Relaxed structures from a DFT study of a free-standing (110) film of 6 cation layers cut from tetragonal (P42/nmc) HfO2; indexed on a 3.6 × 3.6 × 5.2 Å cell, with 2 HF taken up on each face per 26 Å² cell

They can include metastable forms, forms that only their symmetry keeps from distorting, and reference structures, such as a clean host or a free molecule. Many lattices were held, and may come from another functional. Learned potentials proposed many of the starting structures, and made any amorphous part.

A film (4 F, 4 H, 12 Hf and 24 O atoms), relaxed in r2SCAN+rVV10:
44
Lattice="5.0421 0 0 0 5.1571 0 0 0 29.8" pbc="T T F"
H 0.363 0.411 7.012
H 2.167 2.99 7.011
O 0.955 1.02 7.473
F 3.497 1.773 7.499
O 1.576 3.598 7.474
F 4.076 4.352 7.5
Hf 2.482 0.078 8.593
Hf 0.048 2.657 8.593
O 3.851 1.115 9.836
O 1.345 1.61 9.834
O 3.721 3.693 9.836
O 1.185 4.189 9.834
Hf 5.015 0.051 11.121
Hf 2.557 2.63 11.122
O 1.249 1.072 12.378
O 3.774 1.57 12.386
O 1.28 3.651 12.378
O 3.797 4.148 12.386
Hf 2.505 0.024 13.637
Hf 0.024 2.602 13.637
O 3.782 1.044 14.903
O 1.267 1.551 14.897
O 3.789 3.622 14.903
O 1.261 4.13 14.898
Hf 2.545 2.571 16.163
Hf 5.025 5.149 16.163
O 1.276 1.023 17.414
O 3.801 1.521 17.422
O 1.252 3.602 17.414
O 3.769 4.099 17.422
Hf 0.034 2.543 18.679
Hf 2.494 5.121 18.679
O 3.705 0.986 19.966
O 1.199 1.481 19.964
O 3.866 3.564 19.966
O 1.33 4.06 19.964
Hf 2.569 2.518 21.208
Hf 5.002 5.096 21.208
F 1.554 0.823 22.301
O 4.096 1.576 22.326
F 0.975 3.402 22.301
O 3.475 4.155 22.327
H 4.688 2.184 22.789
H 2.883 4.763 22.788

A film (4 F, 4 H, 12 Hf and 24 O atoms), relaxed in r2SCAN+rVV10:
44
Lattice="5.0421 0 0 0 5.1571 0 0 0 30" pbc="T T F"
H 4.534 4.896 6.998
H 2.774 2.181 7.222
F 1.466 3.475 7.45
O 3.992 4.222 7.424
O 3.417 1.579 7.625
F 0.906 0.994 7.693
Hf 4.943 2.694 8.609
Hf 2.477 5.054 8.616
O 3.34 3.409 9.704
O 0.827 4.338 9.696
O 3.302 0.797 10.197
O 0.774 1.796 10.198
Hf 4.967 0.092 11.255
Hf 2.43 2.495 11.264
O 1.137 3.685 12.404
O 3.658 4.065 12.399
O 1.229 1.069 12.542
O 3.748 1.523 12.541
Hf 0 2.593 13.737
Hf 2.526 5.156 13.736
O 3.781 1.032 15
O 1.261 1.566 15
O 3.781 3.638 15
O 1.26 4.117 15.001
Hf 2.52 2.593 16.263
Hf 5.036 5.155 16.265
O 1.291 1.069 17.459
O 3.814 1.523 17.46
O 1.383 3.686 17.596
O 3.904 4.065 17.602
Hf 2.594 0.093 18.745
Hf 0.09 2.495 18.737
O 4.26 0.796 19.804
O 1.746 1.796 19.802
O 4.223 3.409 20.298
O 1.694 4.338 20.305
Hf 2.619 2.695 21.392
Hf 0.044 5.053 21.385
F 1.615 0.994 22.307
O 4.146 1.578 22.376
F 1.054 3.475 22.552
O 3.571 4.221 22.579
H 4.788 2.18 22.78
H 3.028 4.896 23.002

A film (4 F, 4 H, 12 Hf and 24 O atoms), relaxed in r2SCAN+rVV10:
44
Lattice="5.0421 0 0 0 5.1571 0 0 0 30.1" pbc="T T F"
H 4.543 4.892 6.98
H 2.784 2.177 7.202
F 1.475 3.471 7.428
O 4.002 4.218 7.406
O 3.426 1.574 7.605
F 0.915 0.989 7.678
Hf 4.953 2.69 8.591
Hf 2.487 5.049 8.598
O 3.351 3.405 9.686
O 0.839 4.332 9.68
O 3.312 0.793 10.178
O 0.783 1.791 10.18
Hf 4.977 0.088 11.236
Hf 2.438 2.492 11.246
O 1.148 3.681 12.39
O 3.668 4.061 12.38
O 1.238 1.063 12.522
O 3.757 1.52 12.52
Hf 0.009 2.586 13.719
Hf 2.537 5.153 13.718
O 3.799 1.028 14.976
O 1.277 1.564 14.976
O 3.795 3.635 14.982
O 1.276 4.114 14.989
Hf 2.526 2.598 16.246
Hf 0.004 5.151 16.245
O 1.303 1.073 17.432
O 3.822 1.516 17.433
O 1.394 3.692 17.588
O 3.913 4.055 17.58
Hf 2.612 0.101 18.718
Hf 0.098 2.484 18.716
O 4.319 0.761 19.748
O 1.799 1.82 19.762
O 4.247 3.37 20.296
O 1.715 4.368 20.308
Hf 2.58 2.738 21.38
Hf 0.041 5.037 21.37
F 4.094 1.573 22.246
O 1.547 1.052 22.402
F 1.032 3.518 22.55
O 3.534 4.269 22.56
H 2.898 4.957 22.833
H 1.083 1.504 23.12

A film (4 F, 4 H, 12 Hf and 24 O atoms), relaxed in r2SCAN+rVV10:
44
Lattice="5.0421 0 0 0 5.1571 0 0 0 30.1" pbc="T T F"
H 0.391 0.339 7.008
H 2.913 2.233 7.008
O 0.995 0.964 7.424
O 3.516 1.608 7.424
F 1.472 3.644 7.772
F 3.993 4.085 7.773
Hf 2.496 0.16 8.659
Hf 5.017 2.412 8.659
O 4.232 0.743 9.679
O 1.711 1.829 9.679
O 4.228 3.292 10.327
O 1.707 4.437 10.327
Hf 2.452 2.732 11.344
Hf 4.973 4.998 11.344
O 1.202 1.205 12.332
O 3.723 1.367 12.332
O 1.203 3.789 12.717
O 3.723 3.941 12.717
Hf 2.457 0.159 13.702
Hf 4.978 2.414 13.702
O 4.278 0.676 14.688
O 1.757 1.896 14.688
O 4.279 3.255 15.412
O 1.758 4.475 15.412
Hf 2.457 2.737 16.398
Hf 4.978 4.992 16.398
O 1.203 1.21 17.382
O 3.723 1.363 17.382
O 1.202 3.784 17.767
O 3.723 3.946 17.767
Hf 2.452 0.153 18.755
Hf 4.973 2.419 18.755
O 4.229 0.714 19.772
O 1.707 1.858 19.772
O 4.233 3.322 20.421
O 1.712 4.408 20.421
Hf 2.496 2.739 21.441
Hf 5.017 4.991 21.441
F 1.473 1.065 22.326
F 3.993 1.507 22.326
O 0.996 3.543 22.675
O 3.517 4.186 22.675
H 0.392 2.918 23.092
H 2.913 4.811 23.092
